Relaxed structures from a DFT study of an O vacancy holding one H in amorphous Ga-Zn oxide (Ga:Zn = 1:2)

They can include metastable forms and reference structures, such as a clean host or a free molecule. Learned potentials proposed many of the starting structures, and made any amorphous part.

A periodic cell (Ga24HO83Zn48, charge +1), relaxed in r2SCAN:
156
Lattice="12.5613 0 0 0 12.5613 0 0 0 12.5613" pbc="T T T"
O 4.669 2.588 0.132
Zn 0.406 4.013 0.078
Ga 7.006 10.954 0.253
O 5.426 11.875 0.311
Zn 6.392 3.516 0.443
O 2.409 12.189 0.419
H 12.125 0.456 0.551
O 7.53 1.749 0.569
O 6.641 9.176 0.587
O 3.085 9.436 0.593
O 11.136 10.667 0.712
Ga 8.897 6.328 0.935
O 0.77 7.502 0.913
O 10.463 7.253 1.014
O 9.079 4.474 1.219
Zn 4.848 9.022 1.224
Zn 0.62 12.136 1.321
Zn 3.222 2.474 1.449
O 8.283 11.597 1.36
Zn 3.984 11.87 1.605
Zn 10.754 3.638 1.716
O 12.32 4.904 1.774
Zn 2.219 8.315 1.839
Ga 11.991 6.74 1.922
O 6.307 4.514 2.041
Zn 6.054 6.402 2.017
O 4.445 7.301 2.002
Ga 10.005 11.365 1.958
Ga 7.891 0.865 2.159
O 7.92 6.737 2.447
O 9.784 0.638 2.545
O 4.527 10.334 2.727
O 3.676 0.885 2.8
Ga 8.001 4.34 2.756
O 6.544 0.042 3.127
O 2.032 2.837 3.071
O 0.987 12.08 3.139
O 7.846 2.53 3.254
Zn 0.433 4.016 3.396
O 10.432 10.508 3.525
Ga 1.995 0.989 3.644
O 11.269 3.024 3.55
O 12.115 7.359 3.622
Ga 5.98 10.975 3.721
Zn 3.91 7.122 3.835
O 2.25 8.219 3.77
Ga 10.44 1.436 4.042
Zn 5.054 0.843 4.168
O 9.069 4.961 4.155
O 7.104 9.641 4.195
Zn 3.036 4.053 4.312
Zn 8.62 6.845 4.284
Zn 12.126 11.302 4.27
O 4.428 5.36 4.386
Zn 3.381 9.989 4.357
O 1.415 5.176 4.545
Zn 8.924 10.277 4.683
Ga 1.012 6.968 4.79
Zn 11.323 8.528 5.025
O 4.723 11.544 5.002
Ga 7.543 2.554 5.081
Zn 10.299 3.939 5.141
O 11.328 0.303 5.157
O 6.85 6.779 5.183
O 4.586 8.469 5.239
O 1.682 0.967 5.405
O 9.39 8.393 5.365
O 6.079 1.594 5.538
O 9.303 2.09 5.465
Ga 6.4 8.517 5.454
O 12.483 9.971 5.606
Ga 5.724 5.411 5.658
O 6.926 4.071 6.049
O 8.365 11.547 5.985
O 3.413 3.412 6.172
O 12.124 7.053 6.203
O 2.216 7.128 6.321
O 2.79 10.174 6.368
Zn 9.635 0.243 6.465
Zn 12.507 0.736 6.69
Ga 2.54 1.88 6.719
Ga 3.439 8.426 6.711
O 11.192 4.161 6.809
Zn 2.878 5.275 6.819
Zn 5.197 2.531 6.896
Zn 4.256 11.574 6.868
Ga 1.018 10.319 7.027
Ga 8.818 8.15 7.148
Ga 10.975 5.963 7.171
O 9.152 6.318 7.159
O 7.048 8.77 7.185
O 4.795 5.698 7.287
O 3.897 0.871 7.43
Zn 7.27 11.225 7.49
Zn 7.944 4.878 7.576
O 10.788 1.032 7.761
O 1.081 2.084 7.793
O 0.739 11.906 7.849
Zn 0.749 7.153 7.932
Zn 0.343 3.812 8.135
Zn 10.233 2.838 8.203
O 1.567 5.276 8.239
O 4.182 8.31 8.324
O 5.572 11.432 8.323
O 1.052 9.051 8.412
O 8.477 3.359 8.533
Zn 5.99 7.691 8.603
O 5.448 3.096 8.663
O 9.532 8.82 8.669
O 11.622 6.44 8.818
O 8.678 11.623 8.822
Ga 5.101 4.857 8.939
Zn 1.444 0.608 9.15
O 6.761 5.796 9.194
Zn 4.665 0.667 9.253
Zn 10.527 12.515 9.272
O 11.608 3.377 9.505
Zn 7.105 2.667 9.624
Zn 2.902 8.918 9.64
Zn 10.268 7.507 9.929
Zn 12.468 9.671 9.866
Ga 9.088 10.159 9.964
Zn 5.591 10.41 10.022
Zn 2.177 5.599 10.081
O 3.039 1.28 10.216
O 6.29 8.601 10.234
O 10.866 10.872 10.208
Zn 7.984 0.176 10.338
O 6.263 1.054 10.322
O 3.873 4.746 10.286
Zn 11.354 5.074 10.333
O 3.678 10.525 10.402
O 2.124 7.471 10.584
O 0.195 0.653 10.685
O 9.58 1.224 10.713
Ga 7.866 5.41 10.707
O 9.617 5.819 10.658
Zn 11.457 2.026 10.892
O 7.445 10.968 11.011
Zn 3.547 3.026 11.088
O 11.763 8.21 11.051
O 7.446 3.735 11.317
O 0.493 5.425 11.301
O 9.081 8.838 11.344
O 0.89 10.472 11.324
Ga 0.674 7.291 11.657
Ga 7.324 8.313 11.674
Zn 11.936 11.661 11.718
Zn 1.793 1.057 11.776
Ga 2.6 10.631 11.876
Zn 9.042 2.615 12.091
Zn 5.792 1.049 12.215
O 7.502 6.531 12.213
O 11.059 3.082 12.45
O 1.948 2.863 12.517
Zn 10.689 8.941 12.55

A periodic cell (Ga24HO83Zn48, charge +1), relaxed in HSE06:
156
Lattice="12.5613 0 0 0 12.5613 0 0 0 12.5613" pbc="T T T"
O 4.675 2.596 0.141
Zn 0.41 4.016 0.075
Ga 7.005 10.955 0.261
O 5.438 11.887 0.329
Zn 6.394 3.522 0.445
O 2.413 12.184 0.413
H 12.151 0.449 0.538
O 7.533 1.755 0.58
O 6.634 9.181 0.58
O 3.084 9.45 0.612
O 11.136 10.674 0.718
O 0.776 7.485 0.911
Ga 8.893 6.357 0.965
O 10.47 7.258 1.022
O 9.083 4.51 1.243
Zn 4.847 9.024 1.234
Zn 0.628 12.079 1.317
O 8.287 11.602 1.354
Zn 3.224 2.471 1.453
Zn 3.984 11.866 1.608
Zn 10.756 3.662 1.704
O 12.324 4.911 1.768
Zn 2.244 8.274 1.827
Ga 11.997 6.744 1.925
O 6.331 4.54 2.034
Zn 6.068 6.422 2.017
O 4.439 7.298 2.002
Ga 10.002 11.371 1.956
Ga 7.888 0.859 2.162
O 7.916 6.822 2.443
O 9.779 0.644 2.539
O 4.532 10.334 2.738
O 3.673 0.881 2.805
Ga 8.003 4.317 2.759
O 6.558 0.024 3.137
O 2.036 2.829 3.072
O 0.976 12.086 3.142
O 7.824 2.524 3.257
Zn 0.441 4.008 3.377
O 11.262 3.035 3.544
O 10.419 10.528 3.525
Ga 1.992 0.984 3.638
O 12.122 7.36 3.621
Ga 5.979 10.966 3.732
Zn 3.913 7.112 3.841
O 2.254 8.203 3.768
Ga 10.443 1.446 4.024
O 9.048 4.967 4.149
Zn 5.065 0.824 4.168
O 7.096 9.639 4.218
Zn 3.026 4.055 4.322
Zn 8.599 6.852 4.279
Zn 12.117 11.304 4.276
O 4.43 5.351 4.392
Zn 3.387 9.976 4.363
O 1.411 5.175 4.527
Zn 8.92 10.268 4.694
Ga 1.018 6.96 4.781
Zn 11.331 8.521 5.035
O 4.73 11.535 5.009
O 11.33 0.323 5.143
Ga 7.536 2.556 5.085
Zn 10.289 3.941 5.124
O 6.835 6.776 5.181
O 4.584 8.462 5.247
O 1.688 0.975 5.396
O 9.299 2.095 5.441
O 9.395 8.392 5.376
O 6.071 1.608 5.534
Ga 6.393 8.509 5.465
O 12.477 9.978 5.616
Ga 5.722 5.406 5.661
O 6.927 4.074 6.044
O 8.375 11.548 5.996
O 3.402 3.412 6.176
O 12.126 7.04 6.192
O 2.216 7.121 6.315
Zn 9.645 0.258 6.433
O 2.79 10.164 6.372
Zn 12.509 0.733 6.69
Ga 2.534 1.879 6.713
Ga 3.432 8.42 6.71
O 11.183 4.172 6.795
Zn 2.886 5.278 6.838
Zn 5.182 2.541 6.891
Zn 4.251 11.582 6.873
Ga 1.021 10.318 7.028
Ga 8.815 8.143 7.149
Ga 10.97 5.966 7.167
O 9.152 6.317 7.161
O 7.047 8.742 7.188
O 4.803 5.674 7.295
O 3.889 0.88 7.429
Zn 7.275 11.246 7.497
Zn 7.945 4.871 7.584
O 10.787 1.023 7.753
O 1.081 2.091 7.781
O 0.764 11.911 7.835
Zn 0.744 7.154 7.914
Zn 0.337 3.816 8.121
Zn 10.236 2.836 8.186
O 1.565 5.278 8.244
O 4.174 8.282 8.317
O 5.572 11.437 8.323
O 1.053 9.051 8.408
O 8.472 3.33 8.501
Zn 5.989 7.686 8.612
O 5.451 3.088 8.664
O 9.525 8.817 8.667
O 11.623 6.446 8.803
O 8.671 11.612 8.84
Ga 5.105 4.843 8.95
Zn 1.439 0.625 9.146
O 6.756 5.782 9.211
Zn 4.667 0.704 9.251
Zn 10.502 12.513 9.265
O 11.601 3.383 9.492
Zn 7.11 2.68 9.63
Zn 2.914 8.9 9.642
Zn 10.273 7.51 9.923
Zn 12.482 9.668 9.879
Ga 9.1 10.151 9.962
Zn 5.59 10.409 10.021
Zn 2.184 5.608 10.08
O 3.035 1.288 10.221
O 6.292 8.599 10.237
O 10.87 10.867 10.195
O 6.271 1.061 10.328
O 3.87 4.737 10.284
Zn 11.357 5.082 10.313
Zn 7.975 0.158 10.352
O 3.678 10.501 10.417
O 9.612 5.818 10.613
O 2.125 7.47 10.603
O 0.189 0.665 10.673
O 9.579 1.21 10.709
Ga 7.869 5.419 10.721
Zn 11.45 2.037 10.881
O 7.442 10.958 11.025
Zn 3.537 3.028 11.109
O 11.769 8.204 11.053
O 7.462 3.742 11.323
O 0.489 5.422 11.297
O 9.083 8.846 11.345
O 0.889 10.482 11.336
Ga 0.67 7.279 11.659
Ga 7.328 8.327 11.673
Zn 11.923 11.668 11.702
Zn 1.779 1.051 11.776
Ga 2.599 10.623 11.881
Zn 9.042 2.593 12.085
Zn 5.794 1.056 12.22
O 7.526 6.548 12.214
O 1.947 2.857 12.524
O 11.053 3.072 12.453
Zn 10.694 8.943 12.549

A periodic cell (Ga24HO83Zn48, charge +1), relaxed in r2SCAN:
156
Lattice="12.5613 0 0 0 12.5613 0 0 0 12.5613" pbc="T T T"
Zn 0.343 3.88 0.103
Zn 10.635 8.864 0.079
O 5.517 11.938 0.074
Ga 7.075 10.995 0.167
Zn 6.35 3.546 0.389
O 6.572 9.248 0.514
O 2.618 12.094 0.491
O 7.551 1.784 0.571
O 11.004 10.708 0.617
O 2.856 9.398 0.814
O 0.716 7.276 0.934
Ga 8.755 6.333 1.066
O 10.382 7.175 1.115
O 9.028 4.469 1.276
Zn 4.83 9.163 1.305
Zn 3.384 2.722 1.381
O 8.191 11.586 1.463
Zn 4.378 12.441 1.524
Zn 2.386 7.699 1.73
Zn 10.72 3.641 1.78
O 12.416 4.726 1.868
Ga 9.964 11.4 1.931
H 2.208 4.751 1.986
Ga 11.938 6.555 1.985
O 6.205 4.355 2.073
O 4.387 7.443 2.064
Zn 2.338 10.759 2.094
Ga 7.813 0.884 2.173
O 3.056 4.392 2.278
Zn 5.686 6.132 2.344
O 9.735 0.646 2.534
O 4.394 10.654 2.541
O 7.712 6.573 2.572
O 3.537 1.271 2.778
Ga 7.918 4.311 2.799
O 6.252 0.151 2.945
O 7.791 2.49 3.3
O 1.36 11.691 3.415
Ga 1.649 1.178 3.483
Zn 0.504 3.487 3.459
O 10.417 10.492 3.454
O 11.116 3.048 3.611
O 1.989 7.615 3.629
O 11.852 7.056 3.716
Ga 5.738 11.078 3.724
Ga 10.398 1.411 4.045
Zn 3.838 7.428 3.996
Zn 4.96 1.15 4.107
Zn 3.124 4.409 4.223
O 6.952 9.81 4.208
Zn 12.099 11.195 4.24
O 8.9 4.867 4.295
O 4.629 5.632 4.324
Zn 8.568 6.781 4.355
Zn 8.889 10.257 4.604
O 1.265 4.819 4.69
Ga 0.873 6.646 4.78
O 11.49 0.333 5.029
Zn 11.298 8.409 5.046
Zn 2.659 11.446 4.969
O 4.587 11.825 5.003
Ga 7.545 2.563 5.138
Zn 10.27 3.923 5.21
O 1.965 0.756 5.324
O 9.336 8.391 5.343
O 4.553 8.663 5.293
O 6.902 6.909 5.423
O 9.28 2.017 5.485
Ga 6.351 8.647 5.496
O 6.073 1.574 5.574
Ga 5.739 5.544 5.749
O 12.198 9.976 5.74
O 8.399 11.55 5.906
O 3.458 3.433 5.997
O 6.811 4.073 6.09
O 12.122 6.984 6.244
O 2.212 7.065 6.295
O 2.485 10.219 6.428
Zn 9.56 0.28 6.507
Zn 12.486 0.756 6.633
Ga 2.615 1.892 6.607
Ga 3.291 8.551 6.635
Zn 5.248 2.754 6.845
O 11.196 4.14 6.836
Zn 2.849 5.233 6.83
Zn 4.901 12.014 6.846
Ga 8.81 8.119 7.14
Ga 0.778 10.239 7.148
Ga 10.972 5.91 7.229
O 9.16 6.297 7.164
O 7.091 8.887 7.21
O 4.739 5.653 7.335
O 3.964 1.015 7.485
Zn 7.513 10.964 7.496
Zn 7.972 4.868 7.579
O 1.113 1.988 7.664
O 10.8 0.968 7.752
Zn 0.783 7.054 7.899
Zn 0.224 3.689 8.005
O 0.411 11.853 8.002
O 1.517 5.129 8.212
O 4.107 8.319 8.235
O 8.383 3.201 8.289
O 5.836 11.368 8.291
O 1.006 8.938 8.452
Zn 5.919 7.781 8.568
Zn 10.076 2.54 8.657
O 5.374 3.107 8.72
O 9.53 8.745 8.688
O 8.929 11.533 8.737
Zn 11.013 11.987 8.827
O 11.652 6.394 8.862
Ga 5.071 4.887 9.014
Zn 1.329 0.651 9.226
O 6.733 5.816 9.193
Zn 4.614 1.148 9.316
O 11.676 3.209 9.55
Zn 7.133 2.714 9.601
Zn 2.924 8.788 9.671
Zn 2.082 5.507 10.035
Zn 10.254 7.432 9.952
Zn 12.526 9.438 9.987
Ga 9.161 10.108 10.007
Zn 5.638 10.483 9.99
Zn 8.167 0.189 10.101
O 6.37 1.02 10.147
O 2.902 1.303 10.243
O 6.358 8.655 10.179
O 10.975 10.705 10.212
O 3.823 4.773 10.336
Zn 11.353 4.95 10.268
O 9.593 5.691 10.511
O 3.794 10.288 10.526
O 9.461 1.553 10.553
O 2.067 7.374 10.62
Ga 7.83 5.456 10.713
O 0.197 0.55 10.942
Zn 11.392 1.865 10.988
O 7.652 11.034 10.965
Zn 3.399 3.065 11.116
O 11.715 8.085 11.167
O 7.394 3.776 11.29
O 0.456 5.274 11.297
O 1.007 10.392 11.291
O 9.078 8.775 11.38
Ga 0.614 7.114 11.687
Ga 7.294 8.312 11.67
Zn 12.042 11.476 11.77
Ga 2.684 10.579 11.915
Zn 1.846 0.933 11.981
Zn 5.989 1.107 12.023
Zn 9.016 2.715 12.128
O 7.504 6.544 12.221
O 4.722 2.536 12.516
O 1.933 2.797 12.544
O 11.033 2.974 12.544

A periodic cell (Ga24HO83Zn48, charge +1), relaxed in HSE06:
156
Lattice="12.5613 0 0 0 12.5613 0 0 0 12.5613" pbc="T T T"
Zn 0.344 3.884 0.105
Zn 10.637 8.862 0.077
O 5.535 11.955 0.083
Ga 7.078 10.998 0.163
Zn 6.35 3.554 0.4
O 6.565 9.259 0.504
O 2.619 12.086 0.484
O 7.554 1.792 0.583
O 11.004 10.711 0.621
O 2.852 9.397 0.818
O 0.726 7.256 0.928
Ga 8.759 6.352 1.086
O 10.391 7.178 1.122
O 9.033 4.496 1.302
Zn 4.826 9.162 1.305
Zn 3.376 2.718 1.39
O 8.198 11.592 1.451
Zn 4.379 12.428 1.523
Zn 2.391 7.694 1.73
Zn 10.723 3.654 1.767
O 12.411 4.732 1.864
Ga 9.963 11.402 1.927
H 2.205 4.748 1.988
Ga 11.945 6.562 1.984
O 6.237 4.401 2.067
O 4.394 7.445 2.066
Zn 2.336 10.766 2.091
Ga 7.812 0.873 2.172
O 3.047 4.386 2.279
Zn 5.747 6.189 2.34
O 9.728 0.646 2.533
O 4.396 10.655 2.543
O 7.721 6.665 2.565
O 3.547 1.263 2.776
Ga 7.926 4.279 2.801
O 6.27 0.131 2.957
O 7.756 2.478 3.307
O 1.365 11.69 3.423
Ga 1.659 1.165 3.487
Zn 0.498 3.496 3.457
O 10.409 10.507 3.451
O 11.109 3.047 3.598
O 1.995 7.614 3.628
O 11.869 7.066 3.71
Ga 5.739 11.066 3.726
Ga 10.404 1.412 4.032
Zn 3.841 7.421 3.994
Zn 4.976 1.125 4.104
Zn 3.125 4.417 4.221
O 6.944 9.8 4.218
Zn 12.095 11.197 4.245
O 8.879 4.867 4.286
O 4.627 5.632 4.34
Zn 8.551 6.786 4.351
Zn 8.885 10.246 4.605
O 1.268 4.826 4.682
Ga 0.88 6.647 4.774
O 11.49 0.344 5.022
Zn 11.299 8.407 5.049
Zn 2.672 11.447 4.982
O 4.602 11.814 5.008
Ga 7.532 2.558 5.144
Zn 10.261 3.92 5.19
O 1.984 0.756 5.324
O 4.554 8.652 5.301
O 6.895 6.904 5.433
O 9.339 8.387 5.352
O 9.271 2.017 5.461
Ga 6.347 8.64 5.503
O 6.066 1.575 5.591
O 12.193 9.979 5.744
Ga 5.734 5.543 5.756
O 8.403 11.539 5.911
O 3.448 3.437 6.003
O 6.805 4.071 6.089
O 12.122 6.98 6.233
O 2.213 7.067 6.294
O 2.472 10.204 6.422
Zn 9.556 0.288 6.479
Zn 12.475 0.751 6.642
Ga 2.611 1.895 6.605
Ga 3.29 8.551 6.635
Zn 5.233 2.778 6.844
O 11.202 4.155 6.805
Zn 2.848 5.241 6.839
Zn 4.946 12.075 6.842
Ga 8.812 8.109 7.141
Ga 0.775 10.235 7.146
Ga 10.972 5.912 7.218
O 9.162 6.292 7.162
O 7.096 8.87 7.21
O 4.743 5.638 7.346
O 3.963 1.036 7.489
Zn 7.537 10.937 7.503
Zn 7.971 4.864 7.587
O 10.787 0.951 7.745
O 1.109 1.987 7.656
Zn 0.774 7.056 7.886
Zn 0.213 3.69 7.99
O 0.405 11.846 7.999
O 1.51 5.129 8.212
O 4.106 8.312 8.232
O 8.381 3.198 8.291
O 5.853 11.358 8.275
O 0.999 8.939 8.448
Zn 5.92 7.781 8.576
Zn 10.063 2.511 8.666
O 5.378 3.114 8.725
O 9.519 8.739 8.69
O 8.937 11.517 8.745
O 11.646 6.392 8.848
Zn 11.005 11.958 8.807
Ga 5.071 4.886 9.028
Zn 1.321 0.662 9.226
O 6.726 5.81 9.214
Zn 4.609 1.182 9.319
O 11.663 3.211 9.535
Zn 7.132 2.726 9.609
Zn 2.922 8.779 9.668
Zn 10.254 7.429 9.95
Zn 2.078 5.509 10.031
Zn 12.533 9.429 9.996
Ga 9.168 10.101 10.017
Zn 5.616 10.468 9.961
Zn 8.156 0.173 10.094
O 6.371 1.028 10.147
O 2.899 1.317 10.245
O 6.355 8.655 10.185
O 10.978 10.692 10.21
O 3.815 4.769 10.336
Zn 11.352 4.953 10.254
O 9.46 1.537 10.546
O 9.586 5.688 10.491
O 3.784 10.277 10.534
O 2.058 7.371 10.621
Ga 7.832 5.46 10.728
O 0.192 0.554 10.943
Zn 11.392 1.875 10.98
O 7.673 11.027 10.976
Zn 3.395 3.072 11.143
O 11.717 8.073 11.167
O 7.404 3.782 11.3
O 0.45 5.269 11.293
O 1.007 10.39 11.296
O 9.077 8.77 11.383
Ga 0.612 7.103 11.687
Ga 7.295 8.32 11.672
Zn 12.038 11.47 11.762
Ga 2.678 10.567 11.92
Zn 1.845 0.93 11.975
Zn 5.995 1.121 12.023
Zn 9.014 2.692 12.115
O 7.519 6.556 12.226
O 4.728 2.545 12.53
O 11.025 2.97 12.54
O 1.927 2.788 12.556

A periodic cell (Ga24HO83Zn48, charge +1), relaxed in r2SCAN:
156
Lattice="12.5613 0 0 0 12.5613 0 0 0 12.5613" pbc="T T T"
O 4.683 2.674 0.128
Zn 0.382 4.019 0.067
Ga 6.957 10.985 0.22
O 5.416 11.97 0.277
Zn 6.406 3.605 0.438
O 6.472 9.225 0.519
O 10.941 10.789 0.51
O 2.411 12.147 0.548
O 7.532 1.825 0.598
O 0.73 7.432 0.86
O 2.816 9.581 0.871
Ga 8.862 6.396 0.968
O 10.448 7.288 0.973
O 9.049 4.547 1.261
O 8.215 11.646 1.33
Zn 4.736 9.198 1.365
Zn 3.285 2.642 1.482
Zn 10.717 3.678 1.69
Zn 4.12 12.153 1.66
O 12.316 4.897 1.756
Zn 2.327 7.898 1.766
Zn 1.471 10.846 1.815
Ga 11.951 6.74 1.917
Ga 9.949 11.397 1.893
O 6.289 4.617 2.032
Zn 6.042 6.517 2.017
O 4.388 7.388 1.988
Ga 7.894 0.906 2.166
O 7.895 6.885 2.45
H 0.096 10.319 2.432
O 9.798 0.684 2.467
Ga 7.955 4.342 2.777
O 4.501 10.545 2.775
O 3.915 1.132 2.883
O 2.074 2.872 3.055
O 6.616 0.066 3.188
O 7.764 2.557 3.297
Zn 0.434 3.979 3.364
O 10.356 10.513 3.43
O 11.262 3.027 3.498
O 1.781 11.846 3.542
Ga 2.23 1.074 3.743
O 11.927 7.174 3.669
O 2.083 7.778 3.665
Ga 5.986 11.031 3.795
Zn 3.889 7.169 3.899
Ga 10.531 1.395 3.978
Zn 12.229 11.13 4.047
O 9.008 4.954 4.187
O 7.07 9.65 4.185
Zn 5.262 0.988 4.267
Zn 8.603 6.857 4.283
Zn 2.98 4.072 4.424
O 4.378 5.381 4.436
Zn 3.206 10.719 4.384
Zn 8.91 10.238 4.626
O 1.271 4.989 4.741
Ga 0.926 6.807 4.786
O 11.493 0.215 4.978
Zn 11.319 8.486 5.041
Zn 10.354 3.957 5.073
O 6.791 6.796 5.117
O 4.807 11.71 5.102
Ga 7.65 2.591 5.155
O 4.53 8.577 5.159
O 1.654 1.3 5.436
O 9.414 2.058 5.408
O 9.375 8.385 5.361
Ga 6.33 8.527 5.427
O 12.432 9.974 5.591
O 6.293 1.531 5.727
Ga 5.707 5.433 5.674
O 8.415 11.514 5.957
O 6.891 4.086 6.076
O 12.101 7.035 6.224
Zn 9.729 0.184 6.35
O 3.503 3.479 6.277
O 2.192 7.147 6.319
O 2.732 10.306 6.326
Zn 0.026 0.741 6.611
Ga 3.36 8.534 6.585
O 11.175 4.161 6.789
Ga 2.564 1.994 6.856
Zn 5.28 2.566 6.921
Zn 2.924 5.361 6.876
Ga 0.954 10.355 7.013
Zn 4.256 11.612 6.961
Ga 8.768 8.148 7.129
Ga 10.937 5.955 7.176
O 9.118 6.315 7.161
O 7 8.74 7.151
O 4.851 5.787 7.356
Zn 7.271 11.306 7.437
O 3.904 0.918 7.482
Zn 7.928 4.881 7.623
O 10.848 0.992 7.66
O 1.103 2.096 7.933
Zn 0.738 7.157 7.904
O 0.736 11.942 7.869
Zn 10.235 2.792 8.105
Zn 0.318 3.831 8.125
O 1.558 5.285 8.242
O 4.119 8.452 8.211
O 5.608 11.464 8.338
O 8.449 3.242 8.379
O 1.039 9.064 8.374
Zn 5.874 7.678 8.508
O 9.51 8.81 8.641
O 5.426 3.091 8.724
O 11.605 6.428 8.817
O 8.667 11.62 8.801
Ga 5.106 4.857 8.988
O 6.776 5.759 9.219
Zn 10.492 12.494 9.178
Zn 1.38 0.605 9.267
Zn 4.658 0.79 9.298
O 11.553 3.344 9.469
Zn 7.145 2.683 9.613
Zn 2.869 8.908 9.6
Zn 12.46 9.67 9.825
Zn 10.24 7.503 9.903
Ga 9.086 10.147 9.929
Zn 5.616 10.382 9.969
Zn 2.154 5.604 10.078
O 10.877 10.864 10.115
O 6.255 8.543 10.157
Zn 7.964 0.152 10.31
O 6.283 1.088 10.331
O 3.004 1.242 10.32
O 3.848 4.756 10.308
Zn 11.31 5.042 10.301
O 3.744 10.399 10.505
O 2.099 7.478 10.598
O 9.559 1.216 10.655
Ga 7.851 5.449 10.745
O 9.603 5.825 10.651
O 0.188 0.648 10.919
Zn 11.414 2.009 10.859
O 11.725 8.243 11.023
O 7.408 10.953 10.983
Zn 3.49 3.034 11.104
O 0.955 10.482 11.247
O 7.473 3.748 11.311
O 0.451 5.401 11.258
O 9.014 8.838 11.317
Ga 0.601 7.269 11.609
Ga 7.239 8.339 11.644
Zn 11.967 11.59 11.691
Ga 2.633 10.646 11.898
Zn 1.806 1.033 11.971
Zn 9.039 2.591 12.067
Zn 5.83 1.147 12.212
O 7.466 6.57 12.233
O 11.023 3.05 12.449
Zn 10.622 8.971 12.514
O 1.948 2.895 12.552

A periodic cell (Ga24HO83Zn48, charge +1), relaxed in HSE06:
156
Lattice="12.5613 0 0 0 12.5613 0 0 0 12.5613" pbc="T T T"
O 1.949 2.892 0.006
O 4.691 2.685 0.133
Zn 0.39 4.027 0.069
Ga 6.949 10.987 0.23
O 5.424 11.986 0.297
Zn 6.412 3.608 0.441
O 6.467 9.231 0.52
O 10.935 10.79 0.509
O 2.412 12.149 0.538
O 7.535 1.829 0.605
O 0.731 7.42 0.857
O 2.806 9.587 0.888
Ga 8.86 6.412 0.988
O 10.451 7.289 0.982
O 9.054 4.57 1.281
O 8.219 11.654 1.319
Zn 4.732 9.193 1.373
Zn 3.293 2.644 1.488
Zn 10.722 3.698 1.682
Zn 4.111 12.146 1.665
O 12.322 4.902 1.756
Zn 2.333 7.884 1.755
Zn 1.468 10.86 1.82
Ga 11.954 6.744 1.919
Ga 9.944 11.398 1.887
O 6.308 4.629 2.031
Zn 6.053 6.522 2.013
O 4.39 7.383 1.988
Ga 7.895 0.899 2.164
O 7.895 6.93 2.447
H 0.06 10.367 2.421
O 9.796 0.686 2.46
Ga 7.959 4.327 2.78
O 4.508 10.544 2.78
O 3.923 1.139 2.881
O 2.078 2.863 3.058
O 6.637 0.047 3.196
O 7.753 2.551 3.299
Zn 0.441 3.965 3.352
O 10.33 10.525 3.429
O 11.26 3.03 3.49
O 1.808 11.85 3.533
Ga 2.243 1.071 3.739
O 11.931 7.175 3.666
O 2.077 7.751 3.652
Ga 5.983 11.024 3.8
Zn 3.883 7.164 3.899
Ga 10.53 1.402 3.96
Zn 12.2 11.127 4.055
O 8.996 4.95 4.187
O 7.057 9.648 4.209
Zn 5.283 0.975 4.257
Zn 8.588 6.855 4.28
Zn 2.97 4.075 4.43
O 4.375 5.375 4.438
Zn 3.211 10.728 4.394
Zn 8.898 10.228 4.637
O 1.261 4.981 4.733
Ga 0.925 6.794 4.777
O 11.491 0.232 4.966
Zn 11.322 8.478 5.048
Zn 10.351 3.95 5.063
O 6.777 6.787 5.11
O 4.812 11.711 5.103
Ga 7.647 2.594 5.154
O 4.527 8.561 5.17
O 1.671 1.289 5.428
O 9.411 2.061 5.387
O 9.377 8.379 5.368
Ga 6.323 8.513 5.435
O 12.428 9.977 5.598
O 6.289 1.546 5.724
Ga 5.7 5.428 5.673
O 8.432 11.511 5.972
O 6.889 4.088 6.071
O 12.1 7.022 6.214
Zn 9.747 0.191 6.321
O 3.494 3.474 6.276
O 2.189 7.142 6.309
O 2.737 10.294 6.331
Zn 0.029 0.739 6.61
Ga 3.354 8.525 6.587
Ga 2.565 1.986 6.847
O 11.172 4.165 6.781
Zn 5.273 2.586 6.912
Zn 2.925 5.364 6.886
Ga 0.96 10.355 7.012
Zn 4.265 11.623 6.966
Ga 8.768 8.136 7.128
Ga 10.936 5.952 7.172
O 9.122 6.309 7.161
O 7 8.703 7.15
O 4.852 5.757 7.358
Zn 7.283 11.318 7.445
O 3.906 0.926 7.485
Zn 7.926 4.877 7.627
O 10.846 0.984 7.658
O 1.104 2.101 7.914
Zn 0.735 7.158 7.886
O 0.756 11.944 7.856
Zn 10.241 2.789 8.101
Zn 0.317 3.832 8.113
O 1.558 5.287 8.245
O 4.106 8.414 8.21
O 5.615 11.445 8.33
O 8.453 3.237 8.371
O 1.039 9.064 8.367
Zn 5.876 7.689 8.522
O 9.505 8.802 8.636
O 5.432 3.086 8.725
O 11.609 6.427 8.804
O 8.662 11.607 8.823
Ga 5.109 4.848 8.995
O 6.771 5.748 9.232
Zn 10.468 12.494 9.177
Zn 1.369 0.622 9.262
Zn 4.655 0.859 9.3
O 11.557 3.345 9.464
Zn 7.155 2.697 9.618
Zn 2.881 8.897 9.608
Zn 12.472 9.663 9.831
Zn 10.246 7.5 9.894
Ga 9.101 10.136 9.924
Zn 5.611 10.39 9.978
Zn 2.158 5.617 10.074
O 10.882 10.858 10.102
O 6.246 8.544 10.172
Zn 7.956 0.134 10.327
O 6.292 1.097 10.332
O 2.995 1.269 10.318
O 3.846 4.757 10.303
Zn 11.315 5.045 10.287
O 3.741 10.382 10.529
O 9.599 5.821 10.616
O 2.096 7.479 10.613
O 9.556 1.208 10.653
Ga 7.854 5.457 10.753
O 0.182 0.655 10.916
Zn 11.408 2.017 10.859
O 11.728 8.235 11.022
O 7.396 10.945 10.999
Zn 3.482 3.052 11.131
O 7.486 3.757 11.318
O 0.45 5.4 11.257
O 9.012 8.848 11.314
O 0.953 10.482 11.255
Ga 0.598 7.262 11.61
Ga 7.24 8.354 11.647
Zn 11.959 11.586 11.679
Ga 2.624 10.638 11.909
Zn 1.802 1.036 11.96
Zn 9.039 2.576 12.065
Zn 5.832 1.154 12.212
O 7.488 6.585 12.232
O 11.021 3.047 12.453
Zn 10.621 8.969 12.509
